Relaxed structures from a DFT study of Al(CH3CH(CH2)CH3)2Cl adsorbed on Al/Ir-terminated IrAl(110)

They can include metastable forms and reference structures, such as a clean host or a free molecule. Learned potentials proposed many of the starting structures, and made any amorphous part.

A slab (Al57C8ClH18Ir56), relaxed in rev-vdW-DF2 with the first 56 atoms held:
140
Lattice="14.7277 0 0 -4.9092 12.1497 0 0 0 25" pbc="T T F"
Al 3.682 0 6
Al 11.046 0 6
Ir 1.227 0.868 6
Ir 8.591 0.868 6
Al 6.137 1.736 6
Al 13.5 1.736 6
Ir 3.682 2.603 6
Ir 11.046 2.603 6
Al 1.227 3.471 6
Al 8.591 3.471 6
Ir -1.227 4.339 6
Ir 6.137 4.339 6
Al 3.682 5.207 6
Al 11.046 5.207 6
Ir 1.227 6.075 6
Ir 8.591 6.075 6
Al -1.227 6.943 6
Al 6.137 6.943 6
Ir 3.682 7.811 6
Ir 11.046 7.811 6
Al 1.227 8.678 6
Al 8.591 8.678 6
Ir -1.227 9.546 6
Ir 6.137 9.546 6
Al -3.682 10.414 6
Al 3.682 10.414 6
Ir 1.227 11.282 6
Ir 8.591 11.282 6
Al 0 0 8.126
Al 7.364 0 8.126
Ir 4.909 0.868 8.126
Ir 12.273 0.868 8.126
Al 2.455 1.736 8.126
Al 9.819 1.736 8.126
Ir 0 2.603 8.126
Ir 7.364 2.603 8.126
Al 4.909 3.471 8.126
Al 12.273 3.471 8.126
Ir 2.455 4.339 8.126
Ir 9.819 4.339 8.126
Al 0 5.207 8.126
Al 7.364 5.207 8.126
Ir -2.455 6.075 8.126
Ir 4.909 6.075 8.126
Al 2.455 6.943 8.126
Al 9.819 6.943 8.126
Ir 0 7.811 8.126
Ir 7.364 7.811 8.126
Al -2.455 8.678 8.126
Al 4.909 8.678 8.126
Ir 2.455 9.546 8.126
Ir 9.819 9.546 8.126
Al 0 10.414 8.126
Al 7.364 10.414 8.126
Ir -2.455 11.282 8.126
Ir 4.909 11.282 8.126
Ir 1.24 0.844 10.216
Ir 8.594 0.868 10.192
Ir 3.681 2.606 10.191
Ir 11.043 2.599 10.192
Ir -1.237 4.349 10.202
Ir 6.133 4.347 10.195
Ir 1.214 6.093 10.201
Ir 8.588 6.077 10.192
Ir 3.67 7.829 10.206
Ir 11.047 7.797 10.197
Ir 6.138 9.547 10.193
Ir -1.227 9.551 10.211
Ir 1.236 11.274 10.204
Ir 8.593 11.277 10.2
Al 3.689 0.004 10.267
Al 11.051 0 10.261
Al 13.502 1.731 10.27
Al 6.151 1.752 10.258
Al 1.227 3.474 10.268
Al 8.585 3.471 10.259
Al 3.678 5.213 10.263
Al 11.034 5.196 10.27
Al -1.231 6.938 10.269
Al 6.132 6.945 10.269
Al 1.23 8.681 10.279
Al 8.586 8.678 10.262
Al -3.684 10.414 10.291
Al 3.688 10.42 10.274
Ir 4.942 0.905 12.24
Ir 12.265 0.86 12.278
Ir -0.016 2.624 12.271
Ir 7.374 2.628 12.281
Ir 9.789 4.321 12.268
Ir 2.465 4.352 12.271
Ir 4.892 6.088 12.273
Ir 12.264 6.055 12.296
Ir -0.028 7.829 12.343
Ir 7.36 7.814 12.276
Ir 9.8 9.521 12.277
Ir 2.456 9.558 12.316
Ir 4.928 11.298 12.27
Ir -2.472 11.385 12.323
Al -2.487 8.671 12.385
Al 7.392 0.042 12.472
Al 14.699 0.007 12.51
Al 9.813 1.736 12.532
Al 2.451 1.797 12.487
Al 12.25 3.443 12.471
Al 4.924 3.497 12.519
Al 0.03 5.226 12.491
Al 7.343 5.216 12.524
Al 2.425 6.936 12.495
Al 9.784 6.92 12.479
Al 4.928 8.685 12.474
Al 0.014 10.428 12.455
Al 7.361 10.414 12.524
H 12.268 6.059 14.297
H 2.393 9.538 14.313
Cl -1.391 10.772 14.568
Al -0.372 8.3 14.769
H -0.365 5.325 15.47
C -2.392 6.153 15.461
C 2.367 9.551 15.493
H 4.549 9.638 15.499
H 1.245 11.431 15.533
H 3.02 11.631 15.453
H -1.647 4.099 15.626
H 10.616 4.808 15.609
H 10.195 6.543 15.606
H 3.883 7.978 15.56
H -2.808 8.269 15.581
C -1.962 7.579 15.759
C -1.36 5.125 15.905
C 1.203 8.689 15.945
C 3.734 9.014 15.906
C 2.206 11.018 15.874
C 10.935 5.805 15.956
H 1.556 7.668 16.193
H -1.725 7.663 16.839
H 0.777 9.1 16.88
H -1.249 5.158 17.003
H 3.818 9.016 17.005
H 2.244 11.121 16.971
H 10.915 5.812 17.059

A slab (Al57C8ClH18Ir56), relaxed in rev-vdW-DF2 with the first 56 atoms held:
140
Lattice="14.7277 0 0 -4.9092 12.1497 0 0 0 25" pbc="T T F"
Al 3.682 0 6
Al 11.046 0 6
Ir 1.227 0.868 6
Ir 8.591 0.868 6
Al 6.137 1.736 6
Al 13.5 1.736 6
Ir 3.682 2.603 6
Ir 11.046 2.603 6
Al 1.227 3.471 6
Al 8.591 3.471 6
Ir -1.227 4.339 6
Ir 6.137 4.339 6
Al 3.682 5.207 6
Al 11.046 5.207 6
Ir 1.227 6.075 6
Ir 8.591 6.075 6
Al -1.227 6.943 6
Al 6.137 6.943 6
Ir 3.682 7.811 6
Ir 11.046 7.811 6
Al 1.227 8.678 6
Al 8.591 8.678 6
Ir -1.227 9.546 6
Ir 6.137 9.546 6
Al -3.682 10.414 6
Al 3.682 10.414 6
Ir 1.227 11.282 6
Ir 8.591 11.282 6
Al 0 0 8.126
Al 7.364 0 8.126
Ir 4.909 0.868 8.126
Ir 12.273 0.868 8.126
Al 2.455 1.736 8.126
Al 9.819 1.736 8.126
Ir 0 2.603 8.126
Ir 7.364 2.603 8.126
Al 4.909 3.471 8.126
Al 12.273 3.471 8.126
Ir 2.455 4.339 8.126
Ir 9.819 4.339 8.126
Al 0 5.207 8.126
Al 7.364 5.207 8.126
Ir -2.455 6.075 8.126
Ir 4.909 6.075 8.126
Al 2.455 6.943 8.126
Al 9.819 6.943 8.126
Ir 0 7.811 8.126
Ir 7.364 7.811 8.126
Al -2.455 8.678 8.126
Al 4.909 8.678 8.126
Ir 2.455 9.546 8.126
Ir 9.819 9.546 8.126
Al 0 10.414 8.126
Al 7.364 10.414 8.126
Ir -2.455 11.282 8.126
Ir 4.909 11.282 8.126
Ir 1.231 0.865 10.193
Ir 8.59 0.87 10.195
Ir 3.684 2.607 10.197
Ir 11.038 2.616 10.195
Al 8.578 3.466 10.24
Ir 6.136 4.341 10.198
Ir -1.25 4.368 10.214
Ir 1.219 6.086 10.202
Ir 8.605 6.067 10.208
Ir 3.681 7.81 10.194
Ir 11.065 7.765 10.234
Ir -1.219 9.534 10.206
Ir 6.131 9.551 10.187
Ir 1.227 11.284 10.195
Ir 8.588 11.282 10.187
Al 3.684 0.003 10.265
Al 11.043 0.003 10.265
Al 6.138 1.74 10.268
Al 13.502 1.729 10.258
Al 1.231 3.467 10.265
Al 3.684 5.209 10.268
Al 11.05 5.217 10.32
Al -1.24 6.937 10.291
Al 6.14 6.941 10.256
Al 1.239 8.687 10.27
Al 8.592 8.673 10.259
Al -3.679 10.413 10.259
Al 3.684 10.417 10.264
Ir 4.912 0.881 12.271
Ir 12.275 0.854 12.267
Ir -0.001 2.592 12.263
Ir 7.386 2.619 12.265
Ir 2.466 4.338 12.275
Ir 9.811 4.333 12.316
Ir 4.924 6.08 12.272
Ir 0.011 7.811 12.286
Ir 7.342 7.817 12.254
Ir 2.472 9.562 12.275
Ir 9.808 9.563 12.252
Ir -2.445 11.291 12.271
Ir 4.905 11.288 12.275
Al 12.285 3.426 12.411
Al 0.035 5.162 12.415
Al -2.493 8.71 12.441
Al 0.006 0.001 12.508
Al 7.37 0.014 12.506
Al 2.454 1.738 12.512
Al 9.829 1.733 12.523
Al 4.923 3.481 12.503
Al 7.375 5.219 12.516
Ir -2.415 6.114 12.54
Al 2.489 6.949 12.484
Al 4.909 8.689 12.516
Al 0.015 10.442 12.476
Al 7.352 10.413 12.496
Al 9.768 6.997 12.639
H -0.237 7.739 14.252
Al 10.738 5.022 14.487
C -1.685 6.109 14.651
H -1.091 5.193 14.812
H -2.512 8.747 14.986
C -0.847 7.315 15.134
Cl 9.626 6.853 15.216
H 11.535 2.794 15.323
H 12.261 6.042 15.446
H 0.877 6.114 15.73
C -1.696 8.458 15.671
C 11.087 3.645 15.873
H -1.088 9.354 15.866
H 10.069 3.295 16.148
C 0.205 6.877 16.152
H 0.815 7.732 16.481
H -2.176 8.153 16.616
H 12.909 4.247 16.863
H -0.286 6.446 17.041
C 11.898 3.903 17.153
H 12.559 1.827 17.332
H 11.184 5.95 17.516
C 12.074 2.601 17.945
C 11.263 4.981 18.033
H 11.095 2.211 18.267
H 10.242 4.686 18.327
H 12.688 2.76 18.846
H 11.845 5.136 18.954

A slab (Al57C8ClH18Ir56), relaxed in rev-vdW-DF2 with the first 56 atoms held:
140
Lattice="14.7277 0 0 -4.9092 12.1497 0 0 0 25" pbc="T T F"
Al 3.682 0 6
Al 11.046 0 6
Ir 1.227 0.868 6
Ir 8.591 0.868 6
Al 6.137 1.736 6
Al 13.5 1.736 6
Ir 3.682 2.603 6
Ir 11.046 2.603 6
Al 1.227 3.471 6
Al 8.591 3.471 6
Ir -1.227 4.339 6
Ir 6.137 4.339 6
Al 3.682 5.207 6
Al 11.046 5.207 6
Ir 1.227 6.075 6
Ir 8.591 6.075 6
Al -1.227 6.943 6
Al 6.137 6.943 6
Ir 3.682 7.811 6
Ir 11.046 7.811 6
Al 1.227 8.678 6
Al 8.591 8.678 6
Ir -1.227 9.546 6
Ir 6.137 9.546 6
Al -3.682 10.414 6
Al 3.682 10.414 6
Ir 1.227 11.282 6
Ir 8.591 11.282 6
Al 0 0 8.126
Al 7.364 0 8.126
Ir 4.909 0.868 8.126
Ir 12.273 0.868 8.126
Al 2.455 1.736 8.126
Al 9.819 1.736 8.126
Ir 0 2.603 8.126
Ir 7.364 2.603 8.126
Al 4.909 3.471 8.126
Al 12.273 3.471 8.126
Ir 2.455 4.339 8.126
Ir 9.819 4.339 8.126
Al 0 5.207 8.126
Al 7.364 5.207 8.126
Ir -2.455 6.075 8.126
Ir 4.909 6.075 8.126
Al 2.455 6.943 8.126
Al 9.819 6.943 8.126
Ir 0 7.811 8.126
Ir 7.364 7.811 8.126
Al -2.455 8.678 8.126
Al 4.909 8.678 8.126
Ir 2.455 9.546 8.126
Ir 9.819 9.546 8.126
Al 0 10.414 8.126
Al 7.364 10.414 8.126
Ir -2.455 11.282 8.126
Ir 4.909 11.282 8.126
Ir 1.227 0.87 10.191
Ir 8.589 0.869 10.195
Ir 3.681 2.606 10.195
Ir 11.045 2.605 10.197
Ir 6.135 4.343 10.195
Ir -1.244 4.354 10.2
Ir 1.21 6.1 10.213
Ir 8.588 6.073 10.192
Ir 3.681 7.815 10.194
Ir 11.043 7.81 10.204
Ir -1.205 9.521 10.213
Ir 6.135 9.547 10.194
Ir 1.228 11.283 10.197
Ir 8.598 11.27 10.202
Al 3.687 0.004 10.261
Al 11.045 0.001 10.271
Al 6.135 1.739 10.268
Al 13.497 1.738 10.264
Al 1.225 3.475 10.262
Al 8.588 3.468 10.266
Al 3.682 5.209 10.267
Al 11.033 5.197 10.261
Al -1.227 6.944 10.294
Al 6.133 6.943 10.263
Al 1.237 8.686 10.289
Al 8.584 8.674 10.265
Al -3.675 10.417 10.269
Al 3.688 10.421 10.261
Ir 4.904 0.883 12.277
Ir 12.268 0.879 12.273
Ir -0.004 2.598 12.264
Ir 7.358 2.611 12.271
Ir 9.812 4.329 12.271
Ir 2.442 4.359 12.266
Ir 4.917 6.079 12.276
Ir 12.254 6.097 12.334
Ir 7.352 7.804 12.269
Ir 2.487 9.573 12.271
Ir 9.79 9.565 12.294
Ir -2.439 11.303 12.264
Ir 4.904 11.289 12.278
Al -0.026 5.175 12.447
Al 9.798 6.918 12.443
Ir -0.012 7.846 12.363
Al -2.478 8.71 12.441
Al 0 0.015 12.488
Al 7.365 0.024 12.518
Al 9.815 1.731 12.514
Al 2.456 1.756 12.51
Al 4.901 3.482 12.513
Al 12.269 3.486 12.544
Al 7.356 5.204 12.513
Al 2.49 6.952 12.456
Al 4.923 8.686 12.521
Al 7.334 10.426 12.501
Al 0.018 10.455 12.487
H 10.111 9.188 14.242
H 12.457 3.652 14.776
Al -2.211 6.792 14.767
Cl 0.082 7.452 14.84
H -2.244 9.433 15.092
H 9.516 7.026 15.359
C -2.89 8.598 15.43
C 10.381 9.038 15.373
H 0.008 4.476 15.466
H -3.92 11.164 15.563
H -0.222 2.744 15.808
H 8.36 8.313 15.771
C 12.655 3.904 15.852
C 9.406 7.989 15.887
H 9.099 10.737 15.879
C 10.142 10.406 16.007
C -0.569 3.757 16.07
C 12.175 5.334 16.09
H 11.07 5.342 16.179
H 12.208 1.842 16.423
H 10.794 2.93 16.442
H -2.623 8.469 16.503
C 11.872 2.866 16.658
H 9.592 7.796 16.958
H -0.319 3.943 17.128
H -2.168 5.694 17.066
H 10.359 10.36 17.087
H 12.01 3.032 17.739

A slab (Al57C8ClH18Ir56), relaxed in rev-vdW-DF2 with the first 56 atoms held:
140
Lattice="14.7277 0 0 -4.9092 12.1497 0 0 0 25" pbc="T T F"
Al 3.682 0 6
Al 11.046 0 6
Ir 1.227 0.868 6
Ir 8.591 0.868 6
Al 6.137 1.736 6
Al 13.5 1.736 6
Ir 3.682 2.603 6
Ir 11.046 2.603 6
Al 1.227 3.471 6
Al 8.591 3.471 6
Ir -1.227 4.339 6
Ir 6.137 4.339 6
Al 3.682 5.207 6
Al 11.046 5.207 6
Ir 1.227 6.075 6
Ir 8.591 6.075 6
Al -1.227 6.943 6
Al 6.137 6.943 6
Ir 3.682 7.811 6
Ir 11.046 7.811 6
Al 1.227 8.678 6
Al 8.591 8.678 6
Ir -1.227 9.546 6
Ir 6.137 9.546 6
Al -3.682 10.414 6
Al 3.682 10.414 6
Ir 1.227 11.282 6
Ir 8.591 11.282 6
Al 0 0 8.126
Al 7.364 0 8.126
Ir 4.909 0.868 8.126
Ir 12.273 0.868 8.126
Al 2.455 1.736 8.126
Al 9.819 1.736 8.126
Ir 0 2.603 8.126
Ir 7.364 2.603 8.126
Al 4.909 3.471 8.126
Al 12.273 3.471 8.126
Ir 2.455 4.339 8.126
Ir 9.819 4.339 8.126
Al 0 5.207 8.126
Al 7.364 5.207 8.126
Ir -2.455 6.075 8.126
Ir 4.909 6.075 8.126
Al 2.455 6.943 8.126
Al 9.819 6.943 8.126
Ir 0 7.811 8.126
Ir 7.364 7.811 8.126
Al -2.455 8.678 8.126
Al 4.909 8.678 8.126
Ir 2.455 9.546 8.126
Ir 9.819 9.546 8.126
Al 0 10.414 8.126
Al 7.364 10.414 8.126
Ir -2.455 11.282 8.126
Ir 4.909 11.282 8.126
Ir 1.207 0.894 10.218
Ir 8.59 0.871 10.192
Ir 3.673 2.625 10.205
Ir 11.046 2.599 10.193
Ir -1.217 4.316 10.206
Ir 6.135 4.342 10.196
Ir 1.233 6.077 10.199
Ir 8.593 6.071 10.194
Ir 3.686 7.812 10.193
Ir 11.044 7.812 10.196
Ir -1.214 9.531 10.205
Ir 6.138 9.543 10.193
Ir 1.229 11.281 10.194
Ir 8.589 11.28 10.198
Al 3.68 0.005 10.268
Al 6.136 1.74 10.258
Al 13.493 1.725 10.292
Al 1.226 3.466 10.288
Al 8.589 3.47 10.269
Al 3.696 5.216 10.266
Al 11.04 5.205 10.258
Al -1.235 6.941 10.268
Al 6.142 6.943 10.264
Al 1.237 8.683 10.273
Al 8.591 8.676 10.267
Al -3.684 10.415 10.268
Al 3.686 10.418 10.266
Al 6.128 12.143 10.262
Ir 12.234 0.842 12.273
Ir 4.933 0.875 12.265
Ir 7.354 2.602 12.271
Ir 9.812 4.34 12.275
Ir 2.434 4.357 12.336
Ir 12.265 6.042 12.261
Ir 4.929 6.08 12.274
Ir -0.007 7.828 12.304
Ir 7.365 7.803 12.271
Ir 9.813 9.534 12.278
Ir 2.476 9.553 12.275
Ir -2.455 11.273 12.268
Ir 4.908 11.28 12.278
Ir 0.038 2.542 12.356
Al -0.011 5.222 12.37
Al 2.492 6.949 12.448
Al 7.381 0.001 12.518
Al 2.507 1.727 12.502
Al 9.792 1.731 12.517
Al 12.235 3.449 12.454
Al 4.9 3.484 12.507
Al 7.371 5.199 12.514
Al 9.814 6.935 12.515
Al -2.474 8.668 12.491
Al 4.925 8.691 12.52
Al 0.01 10.435 12.49
Al 7.352 10.392 12.521
Al 9.806 12.108 12.494
H 0.312 7.324 14.24
Cl -0.183 3.136 14.789
Al 1.862 4.398 14.818
H 2.624 1.457 14.856
H 5.061 1.383 15.241
H -1.309 5.801 15.38
C 0.382 7.191 15.414
H 1.672 8.951 15.487
H 4.119 3.62 15.624
H -1.766 7.506 15.61
C 1.457 6.163 15.722
H 2.455 6.649 15.713
H -0.066 9.314 15.673
C 3.002 1.763 15.868
C 3.106 3.295 15.933
C -1.007 6.747 15.854
C 0.727 8.59 15.923
C 4.359 1.075 16.035
H -0.648 12.127 15.99
H 1.856 0.126 16.747
H 1.013 1.693 16.787
H 1.302 5.823 16.767
C 1.995 1.21 16.88
H -1.017 6.595 16.947
H 4.807 1.344 17.005
H 3 3.623 16.985
H 0.841 8.568 17.02
H 2.364 1.381 17.905
